Relaxed structures: NiPt on amorphous HfSiO4

The learned potential PET-MAD made the oxide and the electrode by melting and quenching. DFT then relaxed the atoms toward forces of 0.1 eV/Å.

A periodic stack of oxide and electrode (Hf19Ni47O76Pt46Si19), relaxed in r2SCAN:
207
Lattice="10.5 0 0 0 10.5 0 0 0 27.776" pbc="T T T"
Hf 8.434 6.434 0.078
O 1.489 10.31 0.277
O 10.11 3.217 0.427
O 4.345 8.821 0.446
O 6.984 5.197 0.534
Si 5.745 4.258 0.944
O 4.24 5.013 1.094
O 9.427 0.402 1.324
Hf 0.904 7.095 1.502
O 7.577 7.741 1.516
O 2.995 6.992 1.798
Hf 7.798 9.694 1.754
O 9.668 6.177 1.908
Si 1.759 10.337 1.881
O 5.982 10.335 1.902
Si 4.654 9.389 1.986
Hf 9.927 2.229 2.063
O 1.576 4.958 2.202
Si 3.136 5.426 2.289
O 0.824 9.065 2.35
O 3.28 10.165 2.34
O 6.005 3.734 2.43
O 1.238 1.249 2.549
O 8.112 2.237 2.841
O 5.039 8.157 2.94
Si 7.223 3.444 3.472
Hf 7.894 6.865 3.489
O 8.711 8.947 3.48
O 8.206 4.774 3.56
O 1.079 7.005 3.578
O 3.733 5.183 3.745
O 0.089 3.128 3.792
Hf 0.066 5.216 3.858
Hf 0.062 8.544 4.327
Hf 1.505 1.879 4.637
O 9.458 6.761 4.727
O 1.336 10.279 4.683
O 6.565 6.954 4.841
O 4.423 9.92 4.809
O 6.496 3.087 4.851
O 3.28 2.389 5.043
Hf 4.861 7.964 4.955
O 1.492 4.899 5.21
Si 3 5.486 5.221
O 3.161 7.074 5.409
Hf 4.994 2.987 6.088
O 3.993 4.744 6.243
O 0.303 8.871 6.339
O 0.673 1.259 6.445
Si 1.253 10.204 6.396
Si 4.325 10.194 6.394
O 5.058 1.076 6.768
O 5.089 8.828 6.878
O 2.779 10.178 6.894
Pt 7.838 6.161 7.479
Ni 10.388 1.812 8.148
Pt 6.528 3.982 8.202
Pt 9.302 4.124 8.422
Pt 3.918 4.605 8.469
Ni 5.54 1.568 8.56
Pt 0.422 8.665 8.563
Ni 5.593 8.454 8.696
Ni 9.871 6.453 8.877
Pt 8.132 8.332 8.926
Pt 1.434 3.64 8.972
Pt 7.909 1.979 9.055
Ni 1.815 6.231 9.065
Ni 6.801 6.071 9.68
Ni 2.625 8.57 9.731
Pt 9.385 0.02 9.809
Pt 1.581 0.559 9.771
Ni 6.869 10.312 9.792
Pt 3.655 2.396 9.879
Pt 4.352 6.734 10.005
Pt 4.311 10.33 10.042
Ni 10.078 2.586 10.425
Ni 8.002 4.081 10.669
Ni 5.374 4.235 10.681
Ni 2.959 4.628 10.788
Pt 0.113 5.079 10.817
Ni 5.9 1.862 10.952
Ni 6.451 8.026 10.962
Pt 0.372 8.708 11.126
Pt 8.706 6.973 11.199
Ni 2.136 6.88 11.368
Ni 8.194 1.56 11.537
Ni 1.772 2.528 11.539
Ni 4.084 8.377 11.817
Ni 0.097 0.653 11.932
Ni 2.354 9.928 11.991
Ni 6.579 5.8 12.142
Ni 8.516 9.42 12.062
Pt 6.046 10.139 12.126
Ni 3.925 1.305 12.156
Pt 4.044 5.903 12.73
Pt 6.851 3.395 12.829
Ni 8.903 5.05 12.757
Pt 1.65 4.693 12.938
Ni 0.256 6.883 12.878
Pt 10.192 2.912 13.043
Pt 5.799 7.711 13.548
Pt 3.981 3.382 13.631
Ni 2.455 7.928 13.581
Pt 1.928 1.244 13.741
Pt 8.782 0.817 13.822
Pt 0.344 9.414 13.819
Ni 4.008 9.868 13.788
Pt 8.612 7.699 13.969
Pt 5.687 1.322 14.096
Ni 7.038 9.703 14.359
Pt 7.424 5.411 14.771
Pt 10.297 5.407 14.909
Ni 2.464 5.803 14.973
Ni 1.256 3.243 15.108
Ni 4.958 5.615 15.05
Pt 8.816 3.102 15.322
Ni 5.978 3.357 15.481
Ni 0.08 0.949 15.598
Ni 3.726 1.692 15.631
Pt 4.006 7.875 15.606
Pt 2.401 10.036 15.713
Pt 1.016 7.716 15.754
Ni 8.995 9.446 15.784
Ni 7.378 1.079 15.916
Ni 3.497 4.03 16.048
Ni 5.216 10.133 15.954
Pt 6.8 7.911 16.053
Ni 9.147 7.136 16.56
Ni 1.275 4.614 17.018
Ni 10.454 2.627 17.343
Pt 9.279 4.789 17.411
Pt 5.379 4.782 17.501
Pt 3.098 6.18 17.491
Ni 4.937 2.404 17.576
Pt 7.395 2.931 17.642
Pt 8.993 0.571 17.745
Pt 2.483 2.566 17.703
Ni 3.724 0.282 17.848
Ni 2.424 8.601 17.841
Ni 10.277 8.894 17.76
Pt 1.142 0.392 17.861
Pt 5.132 8.651 18.036
Pt 6.336 0.463 18.089
Pt 7.32 6.31 18.131
Pt 0.592 6.681 18.199
Ni 7.872 8.794 18.206
Ni 4.848 6.518 19.144
O 8.514 8.644 20.144
O 10.447 0.035 20.605
Hf 7.252 7.089 20.687
O 5.244 6.929 20.941
O 8.052 5.384 21.141
Si 9.499 9.371 21.204
O 1.971 2.402 21.351
O 9.536 3.167 21.642
Hf 0.232 1.634 21.706
O 4.602 1.878 21.721
O 3.715 4.418 21.687
Si 3.373 2.878 21.954
Si 9.178 4.689 22.047
O 0.033 5.584 22.003
O 10.366 8.251 21.985
O 2.221 7.118 22.083
Hf 3.953 6.271 22.237
O 8.606 10.206 22.313
Si 0.678 6.972 22.527
O 7.4 7.929 22.515
O 6.05 10.17 23.109
Si 7.468 9.385 23.167
O 0.525 0.889 23.485
Hf 5.41 1.439 23.477
O 7.032 2.475 23.508
O 8.59 4.663 23.579
O 3.324 2.698 23.662
O 5.128 6.8 23.77
O 0.665 6.905 24.15
Si 7.528 3.741 24.377
O 3.501 5.122 24.477
O 7.958 9.41 24.732
O 6.153 4.527 24.765
Si 0.947 0.389 24.934
Si 2.781 3.694 24.857
Si 5.039 5.686 24.906
O 1.193 3.796 24.996
O 2.535 0.3 25.132
O 5.073 1.402 25.511
O 0.346 9.412 25.482
O 8.33 3.27 25.704
Hf 0.815 7.392 25.992
O 5.643 9.261 25.98
O 0.108 1.299 26.07
Si 7.211 8.969 26.098
O 2.772 8.196 26.197
O 3.388 3.266 26.291
Hf 10.146 3.644 26.282
O 4.966 6.117 26.437
O 7.567 7.433 26.426
Hf 3.872 10.015 26.43
O 9.868 5.642 26.582
Si 4.529 2.235 26.81
O 7.986 9.807 27.338
Hf 10.107 10.196 27.289
O 1.762 6.324 27.485
O 5.62 3.09 27.625
Hf 3.676 7.004 27.583
O 3.928 1.045 27.7
O 10.222 8.088 27.707

A periodic stack of oxide and electrode (Hf19Ni47O76Pt46Si19), relaxed in r2SCAN:
207
Lattice="10.5 0 0 0 10.5 0 0 0 26.3505" pbc="T T T"
O 4.846 3.665 0.134
O 6.876 5.23 0.132
Si 5.97 6.598 0.064
O 2.956 8.187 0.139
Si 3.245 3.966 0.185
Si 6.459 3.668 0.321
Si 2.46 9.72 0.299
O 2.755 5.513 0.408
O 6.833 7.894 0.396
O 10.067 6.118 0.803
O 6.148 0.12 0.887
Si 9.947 10.053 0.958
Si 3.265 6.891 1.114
O 1.084 9.804 1.236
O 3.431 0.102 1.263
O 4.852 6.606 1.261
O 2.773 3.155 1.515
O 9.127 8.861 1.596
O 7.096 3.046 1.653
O 10.18 3.381 1.793
O 9.891 0.859 1.922
Si 4.899 0.239 1.956
Hf 7.21 8.908 2.035
Hf 10.284 5.169 2.516
O 2.53 7.227 2.492
Hf 8.677 2.453 2.68
O 4.867 1.487 2.935
O 5.126 9.362 2.853
Si 2.692 3.532 3.076
O 7.66 0.155 3.174
Hf 1.054 0.65 3.166
O 1.676 4.767 3.263
O 7.218 7.568 3.448
O 8.808 4.327 3.728
O 2.345 2.091 3.8
O 4.067 3.874 3.887
O 0.108 6.557 4.088
O 10.165 1.62 4.273
O 1.125 9.643 4.283
Hf 2.203 6.782 4.413
O 4.562 6.854 4.36
O 7.64 2.272 4.502
Si 7.351 0.671 4.66
Hf 4.742 8.958 4.838
Hf 4.41 1.923 4.858
Si 7.287 7.297 5.024
O 5.849 0.383 5.145
O 3.414 0.112 5.386
Hf 4.751 5.18 5.428
O 6.867 5.759 5.362
Si 10.016 6.737 5.621
O 8.741 7.715 5.572
O 3.05 8.218 5.558
O 5.786 3.337 5.672
Hf 8.044 4.033 5.662
O 2.748 5.402 5.711
O 8.452 0.219 5.771
Si 9.715 1.274 5.819
O 6.37 8.365 5.849
O 9.537 5.319 6.18
O 0.776 7.566 6.221
Hf 1.657 9.444 6.292
O 0.44 0.523 6.498
O 9.318 2.646 6.575
Ni 3.681 0.469 7.269
Pt 2.92 2.813 7.293
Ni 2.709 5.268 7.609
Ni 7.196 8.89 7.628
Pt 5.498 2.776 7.809
Pt 5.264 5.465 8.095
Pt 1.444 0.853 8.541
Ni 9.701 2.784 8.554
Pt 5.554 0.162 8.723
Ni 7.585 1.629 8.676
Pt 5.074 8.041 8.704
Pt 7.52 4.142 8.838
Pt 0.482 5.693 8.764
Pt 9.352 7.865 9.024
Ni 1.431 3.461 9.13
Pt 9.457 0.07 9.172
Ni 3.235 9.594 9.169
Ni 7.074 6.735 9.349
Pt 2.618 7.105 9.27
Ni 3.594 1.618 9.543
Ni 3.741 4.097 9.511
Ni 0.968 9.081 9.653
Ni 8.994 5.601 10.097
Pt 7.31 9.289 10.076
Pt 5.827 2.478 10.399
Ni 4.657 6.208 10.476
Pt 0.118 1.957 10.797
Ni 8.03 1.037 10.987
Ni 0.374 4.452 11.038
Pt 2.248 0.229 11.217
Ni 2.401 2.94 11.248
Ni 8.575 3.386 11.167
Pt 0.544 7.133 11.187
Pt 6.814 5.204 11.394
Ni 2.498 5.452 11.407
Ni 8.432 7.577 11.499
Pt 3.439 8.317 11.52
Ni 6.026 7.793 11.585
Pt 5.317 10.402 11.602
Ni 4.523 4.113 11.754
Pt 9.964 9.707 11.82
Ni 9.341 5.613 12.47
Ni 4.104 1.916 12.635
Ni 7.541 9.72 12.74
Pt 6.668 2.024 12.862
Pt 9.301 1.583 13.14
Pt 4.311 6.257 13.087
Ni 1.446 8.783 13.082
Ni 0.062 3.726 13.315
Pt 1.562 1.506 13.446
Ni 3.519 10.17 13.405
Ni 7.903 4.068 13.489
Pt 2.66 3.962 13.56
Pt 7.158 6.553 13.636
Ni 5.234 8.531 13.649
Pt 1.088 6.21 13.653
Ni 9.432 7.825 13.686
Pt 5.362 4.097 14.211
Ni 5.775 0.248 14.334
Pt 10.266 9.989 14.571
Pt 3.051 7.827 14.779
Ni 9.348 5.705 14.903
Ni 8.117 0.653 15.131
Pt 3.896 1.818 15.136
Pt 7.299 8.744 15.097
Ni 2.141 10.198 15.251
Pt 9.001 3.066 15.434
Ni 6.434 2.282 15.503
Ni 5.481 6.73 15.532
Pt 0.87 4.351 15.649
Ni 3.292 5.421 15.583
Ni 7.201 5.032 15.788
Ni 0.744 1.831 15.857
Ni 4.617 9.471 15.926
Pt 0.297 7.686 15.954
Ni 5.036 4.312 16.805
Ni 8.774 9.164 17.02
Pt 6.651 0.135 17.092
Pt 2.794 3.314 17.147
Pt 8.696 6.54 17.144
Pt 0.504 10.151 17.192
Pt 2.482 8.493 17.31
Pt 3.013 0.625 17.424
Ni 6.569 7.936 17.399
Pt 9.074 1.344 17.483
Pt 1.788 5.921 17.492
Ni 5.024 2.029 17.569
Pt 7.221 3.242 17.587
Ni 9.769 4.068 17.651
Pt 4.338 6.636 17.718
Ni 6.554 5.602 18.108
Ni 1.006 1.954 18.232
Pt 4.741 9.281 18.378
O 9.232 4.353 19.528
O 8.933 7.068 19.916
O 1.695 2.212 20.081
O 6.736 5.343 20.151
Si 8.347 5.544 20.192
O 9.76 0.997 20.265
Hf 10.302 2.891 20.416
O 3.522 3.933 20.966
O 7.299 0.441 21.056
O 5.745 2.582 21.214
Si 2.463 2.837 21.378
Si 8.77 0.881 21.525
Hf 5.354 4.531 21.476
Si 9.491 7.148 21.475
O 0.569 7.283 21.663
O 8.935 5.587 21.765
Si 6.079 1.159 21.858
O 8.831 2.547 21.946
O 4.879 0.111 22.023
O 1.065 3.62 21.98
O 8.649 8.203 22.33
O 2.816 1.835 22.6
O 4.264 5.891 22.582
O 9.347 0.095 22.766
O 6.189 7.643 22.835
O 1.591 9.679 22.853
O 6.575 4.453 23.065
Hf 3.41 0.021 23.338
O 6.794 1.531 23.339
Hf 1.631 7.639 23.277
Si 4.825 7.085 23.489
Si 7.576 8.083 23.548
O 3.638 8.241 23.492
Hf 7.949 3.338 23.672
Hf 0.947 3.684 24.033
O 1.13 5.832 24.163
Hf 0.164 10.445 24.182
O 0.182 1.922 24.263
O 7.276 9.453 24.343
O 9.53 4.386 24.521
O 8.166 6.955 24.542
O 0.248 8.199 24.612
O 4.69 0.375 24.831
O 5.141 6.657 25.025
Hf 6.526 0.536 25.166
O 2.499 3.45 25.224
Hf 9.906 6.362 25.23
O 2.107 10.392 25.241
O 7.108 2.689 25.496
O 9.488 10.429 25.84

A periodic stack of oxide and electrode (Hf19Ni47O76Pt46Si19), relaxed in r2SCAN:
207
Lattice="10.5 0 0 0 10.5 0 0 0 26.6484" pbc="T T T"
O 5.902 1.687 0.121
Hf 5.529 3.716 0.119
O 3.753 0.457 0.166
O 8.624 8.69 0.224
O 5.077 7.314 0.254
O 8.863 1.064 0.397
O 1.576 9.109 0.638
O 5.989 9.712 0.685
O 3.817 4.945 0.86
Si 5.148 0.568 1.039
Hf 1.921 0.836 1.108
O 1.909 6.744 1.285
Si 5.431 8.348 1.429
O 2.442 2.64 1.547
O 8.802 6.516 1.462
O 0.09 4.416 1.699
O 6.364 4.404 1.864
Si 9.062 1.239 2.002
Hf 1.988 4.534 1.962
O 4.098 8.75 2.224
O 0.182 1.027 2.357
O 6.606 7.878 2.372
Hf 8.427 8.48 2.496
O 4.967 0.87 2.566
O 8.583 2.668 2.56
Hf 8.836 4.653 2.576
Hf 2.1 8.246 2.6
O 8.349 10.434 2.655
O 2.338 10.35 2.93
O 4.773 6.096 3.224
Si 5.772 4.805 3.339
O 0.148 8.46 3.253
O 2.217 4.493 3.896
O 5.091 3.564 4.104
Hf 4.361 10.222 4.138
O 7.14 5.219 4.152
O 9.798 5.27 4.158
O 2.796 7.413 4.246
Hf 1.033 0.669 4.358
Si 4.372 7.04 4.534
O 8.479 8.125 4.462
O 5.082 8.484 4.718
Si 10.017 8.413 4.808
O 0.882 2.497 4.904
O 5.486 0.864 5.22
O 2.775 0.326 5.282
Si 1.791 3.788 5.299
O 10.336 9.912 5.351
Si 10.145 5.727 5.663
O 4.893 6.106 5.749
O 0.189 7.269 5.7
Hf 4.99 2.611 5.847
O 3.081 3.29 6.172
O 0.855 4.784 6.197
Hf 6.742 5.505 6.24
O 8.762 5.719 6.528
O 6.528 3.619 6.634
Pt 2.682 0.14 7.421
Pt 10.228 0.142 7.49
Ni 3.265 2.501 8.142
Pt 5.36 0.791 8.199
Ni 8.277 6.502 8.287
Ni 6.979 2.795 8.434
Ni 7.891 0.521 8.455
Ni 9.524 2.29 8.507
Pt 5.655 6.405 8.609
Pt 6.622 8.889 8.673
Ni 2.628 6.5 8.881
Pt 3.976 8.681 8.905
Ni 9.181 8.693 8.866
Pt 1.259 9.005 8.996
Ni 1.272 1.419 9.079
Pt 1.259 4.138 9.096
Pt 4.021 4.463 9.448
Pt 9.077 4.473 9.47
Pt 0.171 6.591 9.466
Ni 3.479 0.569 9.762
Ni 9.835 0.223 9.92
Pt 6.546 4.515 10.294
Ni 5.316 2.183 10.482
Ni 7.872 2.121 10.577
Pt 7.595 7.081 10.575
Ni 7.766 9.711 10.729
Ni 5.258 9.856 10.755
Pt 10.376 2.573 10.915
Ni 4.93 7.317 10.931
Pt 2.622 2.634 11.018
Ni 2.273 5.214 11.114
Pt 2.376 7.776 11.066
Pt 1.645 10.454 11.255
Pt 10.037 8.449 11.373
Ni 4.497 4.119 11.932
Ni 8.593 4.354 11.865
Pt 9.335 0.439 12.322
Ni 3.92 0.792 12.259
Pt 6.562 0.763 12.335
Ni 6.581 3.24 12.557
Ni 6.239 5.945 12.638
Pt 6.438 8.516 12.645
Ni 0.92 3.936 12.775
Pt 3.67 6.269 12.926
Pt 8.844 6.568 12.868
Ni 3.735 8.913 12.93
Pt 0.984 6.475 12.978
Ni 1.125 1.535 13.058
Ni 3.006 2.926 13.527
Pt 9.283 2.696 13.601
Pt 1.113 9.228 13.552
Ni 8.861 9.019 13.692
Pt 5.153 2.021 14.263
Ni 5.289 10.086 14.308
Pt 7.612 4.646 14.441
Ni 5.002 4.654 14.429
Ni 2.812 0.54 14.471
Ni 2.263 4.947 14.575
Ni 10.141 4.949 14.585
Ni 10.29 0.573 14.833
Pt 7.598 0.786 14.85
Pt 5.126 7.415 14.82
Ni 2.405 7.483 14.925
Pt 7.798 7.289 15.14
Ni 10.367 7.379 15.135
Pt 0.946 2.854 15.364
Ni 8.907 3.042 16.032
Ni 1.153 9.394 16.049
Ni 6.432 3.025 16.07
Pt 3.532 3.229 16.053
Pt 3.723 9.349 16.066
Pt 9.07 9.385 16.207
Ni 3.759 5.796 16.347
Ni 6.428 9.343 16.279
Pt 0.981 5.466 16.716
Pt 6.29 5.59 16.655
Ni 8.942 5.594 16.746
Pt 2.324 1.022 17.149
Pt 10.173 1.19 17.28
Pt 4.928 1.246 17.522
Pt 7.558 1.199 17.601
Pt 2.367 7.481 17.716
Ni 10.267 7.545 17.66
Pt 5.047 7.661 17.769
Ni 1.187 3.191 17.904
Pt 7.704 7.671 17.861
Ni 5.186 3.825 17.988
Pt 7.737 3.808 18.099
Ni 2.887 4.915 18.341
Pt 0.888 9.605 18.492
Ni 3.579 9.609 18.507
Ni 6.256 9.774 18.548
Ni 8.862 9.798 18.624
Si 3.246 2.037 19.122
O 3.975 3.586 19.545
O 1.72 2.47 19.736
O 3.188 9.243 20.354
O 3.857 1.333 20.545
O 1.467 6.898 20.848
Si 2.808 7.801 20.975
O 4.126 6.857 21.06
O 6.615 3.069 21.229
O 9.587 2.162 21.286
Hf 4.706 3.036 21.471
Hf 0.976 2.489 21.619
O 0.706 4.47 21.679
Hf 3.664 10.425 22.03
Si 0.806 5.995 22.057
O 7.557 0.265 22.206
O 1.583 0.484 22.161
Hf 7.98 2.187 22.307
O 6.552 6.416 22.26
O 5.339 9.31 22.328
Si 4.976 6.405 22.371
O 4.604 4.81 22.547
O 2.584 8.467 22.522
O 2.844 3.057 22.649
O 9.925 6.621 22.569
O 4.976 1.486 22.872
Si 6.76 9.628 23.02
O 1.94 6.093 23.337
Hf 8.161 6.463 23.409
O 8.25 4.196 23.518
O 7.732 8.431 23.484
O 0.486 2.141 23.734
O 4.283 7.112 23.7
Si 2.683 7.502 23.9
O 3.228 0.041 24.139
Hf 1.138 0.109 24.08
Hf 3.267 4.285 24.116
O 8.002 1.863 24.457
O 9.817 10.077 24.561
O 6.419 10.26 24.578
Hf 4.782 1.002 24.835
O 1.698 8.505 24.81
Si 8.318 3.399 24.944
Si 0.64 2.792 25.218
O 4.293 2.883 25.171
O 1.746 3.937 25.337
O 4.882 5.227 25.347
O 8.196 6.447 25.395
Hf 8.267 10.378 25.624
O 9.754 3.441 25.689
O 2.797 6.756 25.673
O 1.128 1.355 25.921
O 7.249 3.946 25.989
O 0.08 7.033 26.146
Si 4.127 6.135 26.443
Si 1.516 7.699 26.432
Si 9.029 7.104 26.584

A periodic stack of oxide and electrode (Hf19Ni47O76Pt46Si19), relaxed in r2SCAN:
207
Lattice="10.5 0 0 0 10.5 0 0 0 27.1539" pbc="T T T"
O 9.118 3.417 0.006
Hf 1.461 9.013 0.042
O 3.539 9.785 0.145
Si 8.617 8.79 0.241
O 1.657 2.789 0.331
O 8.294 10.374 0.536
Hf 7.345 4.024 0.642
O 5.37 7.63 0.595
O 0.951 0.056 1.065
O 4.006 1.619 1.058
Hf 0.023 4.186 1.08
O 2.465 7.689 1.272
O 8.365 7.869 1.52
O 6.925 2.081 1.598
Si 7.387 0.505 1.713
Hf 1.944 1.506 1.879
O 8.642 4.888 1.947
Hf 4.546 8.88 1.86
O 5.483 4.292 1.953
O 6.004 10.25 2.11
O 0.448 6.076 2.259
O 0.267 2.639 2.509
Si 1.809 6.942 2.581
Hf 5.054 2.397 2.715
O 3.1 10.034 2.798
O 8.393 0.424 3.04
Hf 8.865 6.59 2.995
O 3.097 2.79 3.152
O 3.035 6.07 3.198
O 1.224 8.268 3.436
Hf 5.012 5.626 3.523
O 5.057 7.848 3.503
O 6.951 6.272 3.74
O 1.357 0.658 4.02
Si 2.037 9.608 3.962
O 8.441 8.397 4.16
Hf 9.983 1.943 4.283
O 5.668 3.695 4.35
O 4.682 1.256 4.439
Si 8.359 9.994 4.413
O 8.278 2.905 4.49
O 9.471 5.718 4.729
Hf 2.772 2.223 5.111
Hf 6.482 7.891 5.083
O 6.873 9.988 5.082
O 9.472 0.253 5.268
Si 6.931 3.252 5.309
O 2.65 9.186 5.381
O 0.753 2.903 5.466
O 4.892 6.319 5.591
O 3.031 3.938 5.959
O 1.82 6.414 5.951
O 7.227 4.639 6.129
Si 8.606 5.574 6.067
Hf 5.315 0.463 6.212
O 6.546 2.052 6.295
O 5.119 8.838 6.345
Hf 3.357 7.583 6.37
O 7.897 7.011 6.455
Hf 1.262 4.69 6.583
O 3.477 1.212 6.685
O 9.646 4.806 7.054
Ni 5.533 5.345 7.242
Pt 3.45 2.568 8.371
Pt 8.011 7.199 8.637
Pt 5.348 7.534 8.565
Ni 9.747 0.333 8.813
Pt 6.026 3.448 8.928
Pt 1.118 9.165 8.857
Pt 8.716 4.265 8.973
Pt 2.658 6.97 8.974
Pt 7.33 9.768 8.96
Pt 5.354 0.904 9.092
Ni 3.937 4.891 9.061
Ni 7.863 1.757 9.164
Pt 0.068 6.666 9.237
Ni 1.68 1.058 9.259
Pt 1.365 4.386 9.264
Pt 3.691 9.428 9.334
Ni 6.467 5.706 9.829
Ni 9.463 8.767 9.945
Pt 10.252 2.404 10.208
Pt 2.768 2.804 10.89
Ni 8.729 5.845 10.851
Ni 0.585 10.462 11.037
Pt 4.677 7.209 11.141
Pt 7.423 7.968 11.143
Pt 8.508 0.367 11.194
Pt 7.589 3.395 11.232
Pt 4.876 4.448 11.317
Ni 5.251 2.033 11.433
Ni 2.581 5.525 11.412
Pt 2.037 8.253 11.43
Pt 3.067 0.266 11.467
Pt 5.693 10.03 11.502
Pt 0.314 6.376 12.052
Ni 9.93 8.702 12.243
Ni 6.795 5.646 12.263
Pt 0.852 3.809 12.462
Ni 9.308 2.318 12.659
Ni 7.015 1.386 13.042
Ni 1.623 1.576 13.041
Ni 4.002 8.728 13.01
Ni 8.948 4.684 13.051
Ni 10.096 0.25 13.234
Ni 3.472 3.426 13.296
Ni 8.556 7.034 13.254
Ni 6.065 7.566 13.399
Pt 7.705 9.505 13.442
Pt 4.047 5.968 13.479
Pt 4.448 1.017 13.667
Pt 5.967 3.521 13.688
Pt 1.838 9.694 13.738
Ni 1.515 5.566 14.104
Ni 0.436 7.696 14.177
Ni 7.049 5.609 14.573
Ni 10.03 3.397 14.793
Ni 1.771 3.17 14.873
Pt 8.664 1.263 14.993
Ni 3.003 7.768 15.018
Ni 9.553 9.3 15.128
Pt 5.417 9.379 15.076
Ni 0.685 0.935 15.256
Pt 9.518 5.846 15.28
Ni 7.534 7.765 15.347
Ni 6.183 1.529 15.506
Ni 5.189 6.879 15.627
Pt 3.966 2.633 15.864
Pt 3.257 0.046 16.031
Pt 7.805 3.623 15.963
Ni 5.507 4.553 15.981
Pt 3.121 5.23 15.958
Ni 1.208 9.115 16.113
Ni 1.107 6.795 16.255
Ni 7.552 9.953 16.33
Ni 0.826 4.405 16.73
Ni 9.789 2.568 17.115
Pt 1.629 2.079 17.233
Pt 7.318 5.958 17.274
Ni 8.839 8.106 17.331
Ni 5.51 0.156 17.436
Pt 9.931 10.458 17.434
Pt 3.292 8.216 17.547
Pt 6.038 8.27 17.587
Pt 7.603 1.559 17.736
Pt 4.729 5.941 18.033
Pt 9.918 5.966 17.986
Pt 5.67 3.299 18.179
Ni 2.151 6.078 18.202
Ni 0.646 8.219 18.158
Ni 1.892 10.264 18.17
Ni 3.146 3.877 18.286
Pt 3.797 1.411 18.526
Ni 8.196 3.897 18.491
Ni 7.689 9.762 18.711
O 0.293 4.84 20.179
O 2.846 3.794 20.291
O 8.421 3.886 20.598
O 8.532 6.579 20.636
O 7.276 9.48 20.559
Hf 4.388 2.449 20.901
Si 9.357 5.214 20.89
Si 1.607 4.464 21.097
O 5.264 0.69 21.396
O 5.977 3.436 21.372
O 7.788 1.461 21.467
Si 6.789 0.183 21.59
Si 7.503 3.035 21.686
O 2.057 5.867 21.742
Hf 7.592 7.875 21.87
O 1.18 3.366 22.199
O 9.748 5.206 22.441
O 5.946 7.042 22.525
O 2.212 8.302 22.715
O 7.165 9.754 22.922
O 3.65 2.92 23.038
O 1.897 1.021 23.076
Si 2.135 6.746 23.097
O 7.882 3.445 23.201
Si 2.014 2.594 23.343
O 8.936 7.562 23.272
Si 9.704 6.2 23.709
O 3.576 6.292 23.762
Si 5.19 6.394 23.809
Hf 2.708 9.866 23.798
O 5.879 4.881 23.969
O 0.797 6.445 24.034
O 6.027 1.434 24.077
O 4.59 9.493 24.204
Si 7.429 4.344 24.473
O 8.639 5.413 24.718
Hf 4.85 2.9 24.762
O 1.547 3.151 24.782
Hf 6.262 10.153 24.78
O 5.624 7.167 25.146
O 1.724 9.395 25.316
O 3.677 1.367 25.528
O 6.798 3.469 25.706
O 3.666 4.003 25.994
Si 2.074 3.786 26.214
O 7.435 8.443 26.248
O 5.812 0.394 26.607
Si 6.365 7.187 26.588
O 1.136 5.006 26.732
O 10.076 8.504 26.829
Si 4.249 0.673 26.879
O 7.048 5.802 26.954
